Relaxed structures from a DFT study of SiN(C(CH3)(NCH3))(CH3) adsorbed on Ni-terminated δ-Ni2Si(100) (axes b < a < c)

They can include metastable forms and reference structures, such as a clean host or a free molecule. Learned potentials proposed many of the starting structures, and made any amorphous part.

A slab (C4H9N2Ni48Si25), relaxed in rev-vdW-DF2 with the first 32 atoms held:
88
Lattice="10.2355 0 0 -0.551 10.2207 0 0 0 25" pbc="T T F"
Ni 0.311 1.679 6
Ni 7.85 4.234 6
Ni 5.154 6.789 6
Ni 2.457 9.344 6
Ni 4.737 0.949 6.646
Ni 2.041 3.504 6.646
Ni 9.58 6.059 6.646
Ni 6.883 8.614 6.646
Si 9.008 0.055 6.872
Si 6.311 2.61 6.872
Si 3.615 5.165 6.872
Si 0.918 7.72 6.872
Si 2.542 1.332 7.232
Si -0.155 3.887 7.232
Si 7.384 6.443 7.232
Si 4.687 8.998 7.232
Ni 8.507 2.226 7.459
Ni 5.81 4.782 7.459
Ni 3.114 7.337 7.459
Ni 0.417 9.892 7.459
Ni 6.777 0.401 8.104
Ni 4.081 2.956 8.104
Ni 1.384 5.511 8.104
Ni 8.923 8.067 8.104
Ni 0.762 2.154 8.508
Ni 8.3 4.709 8.508
Ni 5.604 7.264 8.508
Ni 2.907 9.819 8.508
Ni 9.268 0.329 9.154
Ni 6.571 2.884 9.154
Ni 3.874 5.439 9.154
Ni 1.178 7.994 9.154
Si 4.99 1.228 9.306
Si 2.297 3.78 9.343
Si 9.84 6.327 9.336
Si 7.147 8.886 9.31
Si 8.731 2.458 9.785
Si 6.04 5.024 9.778
Si 3.346 7.572 9.786
Si 0.644 10.132 9.787
Ni 2.77 1.583 9.917
Ni 0.077 4.127 9.933
Ni 7.619 6.696 9.94
Ni 4.926 9.253 9.881
Ni 4.491 3.419 10.54
Ni 1.816 5.952 10.538
Ni 9.345 8.507 10.544
Ni 7.188 0.836 10.619
Ni 7.88 4.255 11.043
Ni 5.198 6.822 11.039
Ni 0.338 1.705 11.055
Ni 2.486 9.369 11.052
Ni 4.713 0.926 11.523
Ni 2.022 3.482 11.575
Ni 9.573 6.029 11.558
Ni 6.846 8.608 11.554
Si 8.993 0.033 12.114
Si 6.243 2.561 12.112
Si 2.517 1.309 12.236
Ni 5.777 4.767 12.241
Ni 3.108 7.29 12.244
Si 0.886 7.628 12.237
Si 4.642 8.982 12.163
Ni 8.474 2.214 12.272
Si -0.168 3.865 12.261
Si 3.541 5.079 12.322
Si 7.39 6.391 12.252
Ni 0.409 9.842 12.257
Ni 4.045 2.898 12.891
Ni 1.347 5.464 12.911
Ni 8.923 7.972 12.933
Ni 6.68 0.341 13.082
Si 7.22 8.814 13.914
H 4.36 1.845 14.749
N 5.908 0.395 14.876
H 5.994 2.465 15.143
C 5.297 1.637 15.327
N 6.095 8.482 15.265
H 6.88 6.578 15.565
C 5.287 9.526 15.615
H 5.11 6.652 15.703
C 6.044 7.187 15.939
H 5.046 1.632 16.397
H 3.881 8.369 16.726
C 4.37 9.351 16.791
H 3.586 10.113 16.812
H 6.148 7.285 17.03
H 4.923 9.381 17.743

A slab (C4H9N2Ni48Si25), relaxed in rev-vdW-DF2 with the first 32 atoms held:
88
Lattice="10.2355 0 0 -0.551 10.2207 0 0 0 25" pbc="T T F"
Ni 0.311 1.679 6
Ni 7.85 4.234 6
Ni 5.154 6.789 6
Ni 2.457 9.344 6
Ni 4.737 0.949 6.646
Ni 2.041 3.504 6.646
Ni 9.58 6.059 6.646
Ni 6.883 8.614 6.646
Si 9.008 0.055 6.872
Si 6.311 2.61 6.872
Si 3.615 5.165 6.872
Si 0.918 7.72 6.872
Si 2.542 1.332 7.232
Si -0.155 3.887 7.232
Si 7.384 6.443 7.232
Si 4.687 8.998 7.232
Ni 8.507 2.226 7.459
Ni 5.81 4.782 7.459
Ni 3.114 7.337 7.459
Ni 0.417 9.892 7.459
Ni 6.777 0.401 8.104
Ni 4.081 2.956 8.104
Ni 1.384 5.511 8.104
Ni 8.923 8.067 8.104
Ni 0.762 2.154 8.508
Ni 8.3 4.709 8.508
Ni 5.604 7.264 8.508
Ni 2.907 9.819 8.508
Ni 9.268 0.329 9.154
Ni 6.571 2.884 9.154
Ni 3.874 5.439 9.154
Ni 1.178 7.994 9.154
Si 5 1.219 9.343
Si 2.306 3.772 9.307
Si 9.836 6.337 9.313
Si 7.136 8.889 9.335
Si 8.729 2.472 9.786
Si 6.041 5.024 9.778
Si 3.333 7.573 9.785
Si 0.645 10.133 9.787
Ni 2.779 1.575 9.918
Ni 0.087 4.139 9.884
Ni 7.625 6.691 9.941
Ni 4.915 9.243 9.934
Ni 7.195 0.857 10.538
Ni 4.522 3.391 10.54
Ni 9.341 8.513 10.542
Ni 1.796 5.945 10.619
Ni 7.882 4.282 11.039
Ni 5.174 6.82 11.042
Ni 0.335 1.711 11.051
Ni 2.483 9.374 11.054
Ni 2.02 3.479 11.524
Ni 4.717 0.93 11.575
Ni 9.577 6.022 11.558
Ni 6.854 8.607 11.557
Si 3.571 5.095 12.109
Si 0.899 7.707 12.108
Si 8.918 0.02 12.234
Si 2.521 1.307 12.238
Ni 8.461 2.221 12.243
Si -0.166 3.842 12.17
Ni 5.799 4.749 12.242
Si 6.229 2.532 12.321
Si 7.333 6.447 12.255
Ni 3.105 7.304 12.271
Si 4.667 8.985 12.262
Ni 0.368 9.883 12.256
Ni 6.732 0.362 12.911
Ni 4.025 2.918 12.891
Ni 8.829 8.065 12.93
Ni 1.334 5.411 13.085
Si 9.776 6.423 13.916
H 2.965 3.191 14.755
N 1.449 4.671 14.889
H 3.517 4.853 15.132
C 2.723 4.121 15.33
N 9.528 5.325 15.305
H 7.606 6.049 15.629
C 0.381 4.577 15.655
H 7.752 4.291 15.843
C 8.257 5.255 16.02
H 2.742 3.875 16.401
H 1.035 2.906 16.858
H 9.528 3.219 16.896
C 0.281 3.698 16.869
H 8.383 5.412 17.102
H 0.391 4.28 17.798

A slab (C4H9N2Ni48Si25), relaxed in rev-vdW-DF2 with the first 32 atoms held:
88
Lattice="10.2355 0 0 -0.551 10.2207 0 0 0 25" pbc="T T F"
Ni 0.311 1.679 6
Ni 7.85 4.234 6
Ni 5.154 6.789 6
Ni 2.457 9.344 6
Ni 4.737 0.949 6.646
Ni 2.041 3.504 6.646
Ni 9.58 6.059 6.646
Ni 6.883 8.614 6.646
Si 9.008 0.055 6.872
Si 6.311 2.61 6.872
Si 3.615 5.165 6.872
Si 0.918 7.72 6.872
Si 2.542 1.332 7.232
Si -0.155 3.887 7.232
Si 7.384 6.443 7.232
Si 4.687 8.998 7.232
Ni 8.507 2.226 7.459
Ni 5.81 4.782 7.459
Ni 3.114 7.337 7.459
Ni 0.417 9.892 7.459
Ni 6.777 0.401 8.104
Ni 4.081 2.956 8.104
Ni 1.384 5.511 8.104
Ni 8.923 8.067 8.104
Ni 0.762 2.154 8.508
Ni 8.3 4.709 8.508
Ni 5.604 7.264 8.508
Ni 2.907 9.819 8.508
Ni 9.268 0.329 9.154
Ni 6.571 2.884 9.154
Ni 3.874 5.439 9.154
Ni 1.178 7.994 9.154
Si 7.127 8.861 9.226
Si 4.977 1.245 9.367
Si 2.301 3.781 9.381
Si 9.852 6.314 9.366
Si 8.74 2.494 9.739
Si 6.05 5.006 9.813
Si 3.334 7.588 9.806
Si 0.668 10.146 9.751
Ni 7.63 6.672 9.912
Ni 4.92 9.27 9.87
Ni 2.774 1.586 9.971
Ni 0.082 4.143 9.971
Ni 4.486 3.409 10.542
Ni 1.814 5.95 10.543
Ni 7.114 0.98 10.639
Ni 9.465 8.431 10.579
Ni 0.332 1.735 10.98
Ni 7.9 4.154 11.12
Ni 5.156 6.784 11.073
Ni 2.41 9.398 11.093
Ni 6.817 8.553 11.423
Si 8.4 10.211 11.535
Ni 4.746 0.915 11.624
Ni 2.017 3.482 11.618
Ni 9.525 6.065 11.629
Si 4.658 8.967 12.141
Si 7.349 6.425 12.244
Si 2.531 1.319 12.322
Si -0.178 3.868 12.313
Ni 5.793 4.723 12.252
Si 3.549 5.101 12.322
Ni 3.059 7.32 12.252
Si 0.81 7.694 12.313
Si 6.296 2.494 12.363
Ni 0.322 9.95 12.416
Ni 8.572 2.099 12.505
Ni 4.073 2.919 12.908
Ni 1.336 5.5 12.905
Ni 8.756 8.196 12.949
Ni 6.95 0.214 13.048
Si 9.401 0.352 13.858
N 6.159 9.602 14.774
H 4.809 0.233 14.943
N 8.408 9.019 14.879
H 4.262 8.687 15.122
H 0.207 8.883 15.35
C 7.101 8.904 15.355
C 4.816 9.611 15.367
H 9.515 7.448 15.823
C 9.489 8.546 15.776
H 7.472 7.083 16.425
H 5.793 7.651 16.516
C 6.838 7.976 16.506
H 4.856 9.729 16.461
H 9.383 8.962 16.791
H 7.06 8.455 17.475

A slab (C4H9N2Ni48Si25), relaxed in rev-vdW-DF2 with the first 32 atoms held:
88
Lattice="10.2355 0 0 -0.551 10.2207 0 0 0 25" pbc="T T F"
Ni 0.311 1.679 6
Ni 7.85 4.234 6
Ni 5.154 6.789 6
Ni 2.457 9.344 6
Ni 4.737 0.949 6.646
Ni 2.041 3.504 6.646
Ni 9.58 6.059 6.646
Ni 6.883 8.614 6.646
Si 9.008 0.055 6.872
Si 6.311 2.61 6.872
Si 3.615 5.165 6.872
Si 0.918 7.72 6.872
Si 2.542 1.332 7.232
Si -0.155 3.887 7.232
Si 7.384 6.443 7.232
Si 4.687 8.998 7.232
Ni 8.507 2.226 7.459
Ni 5.81 4.782 7.459
Ni 3.114 7.337 7.459
Ni 0.417 9.892 7.459
Ni 6.777 0.401 8.104
Ni 4.081 2.956 8.104
Ni 1.384 5.511 8.104
Ni 8.923 8.067 8.104
Ni 0.762 2.154 8.508
Ni 8.3 4.709 8.508
Ni 5.604 7.264 8.508
Ni 2.907 9.819 8.508
Ni 9.268 0.329 9.154
Ni 6.571 2.884 9.154
Ni 3.874 5.439 9.154
Ni 1.178 7.994 9.154
Si 4.975 1.193 9.284
Si 2.282 3.791 9.356
Si 9.839 6.336 9.374
Si 7.147 8.874 9.371
Si 8.768 2.495 9.717
Si 6.043 5.041 9.756
Si 3.357 7.569 9.809
Si 0.625 10.15 9.815
Ni 2.76 1.587 9.917
Ni 0.087 4.146 9.974
Ni 7.619 6.697 9.966
Ni 4.927 9.237 9.952
Ni 7.336 0.799 10.536
Ni 1.795 5.971 10.541
Ni 9.353 8.5 10.538
Ni 4.397 3.49 10.608
Ni 7.924 4.282 10.991
Ni 5.221 6.723 11.12
Ni 2.462 9.359 11.057
Ni 0.168 1.748 11.155
Ni 4.671 0.928 11.518
Si 6.29 2.578 11.478
Ni 2.02 3.461 11.607
Ni 9.562 6.066 11.615
Ni 6.835 8.639 11.627
Si 2.505 1.305 12.229
Ni 3.103 7.288 12.242
Ni 0.345 9.886 12.23
Si 8.88 0.089 12.345
Si -0.199 3.887 12.323
Si 3.612 5.056 12.289
Si 7.363 6.439 12.302
Si 0.859 7.679 12.317
Si 4.651 9.004 12.29
Ni 5.898 4.62 12.403
Ni 8.302 2.352 12.584
Ni 6.632 0.523 12.938
Ni 1.372 5.483 12.888
Ni 8.868 8.081 12.903
Ni 4.165 2.839 13.101
Si 6.339 2.592 13.88
H 1.77 2.584 14.748
N 3.784 3.11 14.989
H 2.021 4.273 15.217
C 2.381 3.236 15.381
N 6.022 3.122 15.556
C 4.715 3.312 15.901
H 8.057 3.037 15.965
H 2.208 2.959 16.432
C 7.132 3.324 16.484
H 7.229 4.38 16.781
C 4.383 3.751 17.302
H 3.617 4.537 17.286
H 7.037 2.696 17.384
H 5.263 4.142 17.82
H 3.987 2.91 17.894

A slab (C4H9N2Ni48Si25), relaxed in rev-vdW-DF2 with the first 32 atoms held:
88
Lattice="10.2355 0 0 -0.551 10.2207 0 0 0 25" pbc="T T F"
Ni 0.311 1.679 6
Ni 7.85 4.234 6
Ni 5.154 6.789 6
Ni 2.457 9.344 6
Ni 4.737 0.949 6.646
Ni 2.041 3.504 6.646
Ni 9.58 6.059 6.646
Ni 6.883 8.614 6.646
Si 9.008 0.055 6.872
Si 6.311 2.61 6.872
Si 3.615 5.165 6.872
Si 0.918 7.72 6.872
Si 2.542 1.332 7.232
Si -0.155 3.887 7.232
Si 7.384 6.443 7.232
Si 4.687 8.998 7.232
Ni 8.507 2.226 7.459
Ni 5.81 4.782 7.459
Ni 3.114 7.337 7.459
Ni 0.417 9.892 7.459
Ni 6.777 0.401 8.104
Ni 4.081 2.956 8.104
Ni 1.384 5.511 8.104
Ni 8.923 8.067 8.104
Ni 0.762 2.154 8.508
Ni 8.3 4.709 8.508
Ni 5.604 7.264 8.508
Ni 2.907 9.819 8.508
Ni 9.268 0.329 9.154
Ni 6.571 2.884 9.154
Ni 3.874 5.439 9.154
Ni 1.178 7.994 9.154
Si 2.272 3.755 9.283
Si 5.012 1.205 9.356
Si 9.824 6.337 9.373
Si 7.146 8.888 9.375
Si 3.368 7.612 9.716
Si 8.725 2.482 9.81
Si 6.057 5.028 9.754
Si 0.664 10.113 9.816
Ni 2.786 1.564 9.915
Ni 0.071 4.139 9.952
Ni 7.626 6.69 9.967
Ni 4.933 9.252 9.974
Ni 7.214 0.836 10.54
Ni 1.75 6.093 10.536
Ni 9.331 8.519 10.538
Ni 4.599 3.302 10.611
Ni 5.197 6.862 10.991
Ni 0.325 1.683 11.057
Ni 7.772 4.298 11.125
Ni 2.534 9.201 11.158
Ni 2.024 3.434 11.516
Si 3.581 5.142 11.477
Ni 4.697 0.926 11.606
Ni 9.607 6.011 11.628
Ni 6.891 8.596 11.615
Si 2.516 1.291 12.225
Ni 8.458 2.213 12.242
Ni 0.415 9.817 12.23
Si 6.202 2.603 12.296
Si -0.145 3.85 12.29
Si 7.38 6.42 12.303
Si 0.961 7.591 12.349
Si 4.69 8.953 12.323
Si 8.418 10.213 12.317
Ni 5.635 4.863 12.416
Ni 3.253 7.137 12.589
Ni 6.749 0.388 12.887
Ni 1.519 5.37 12.936
Ni 8.94 8.011 12.903
Ni 3.957 3.028 13.104
Si 3.604 5.188 13.881
H 3.825 0.612 14.723
N 4.214 2.654 14.994
H 5.474 0.964 15.26
C 4.413 1.258 15.384
N 4.098 4.886 15.571
C 4.344 3.589 15.915
H 3.882 6.91 15.991
H 4.105 1.061 16.422
C 4.201 5.997 16.514
H 5.237 6.151 16.854
H 5.587 2.552 17.33
C 4.757 3.27 17.326
H 3.545 5.859 17.387
H 3.923 2.819 17.888
H 5.078 4.167 17.864
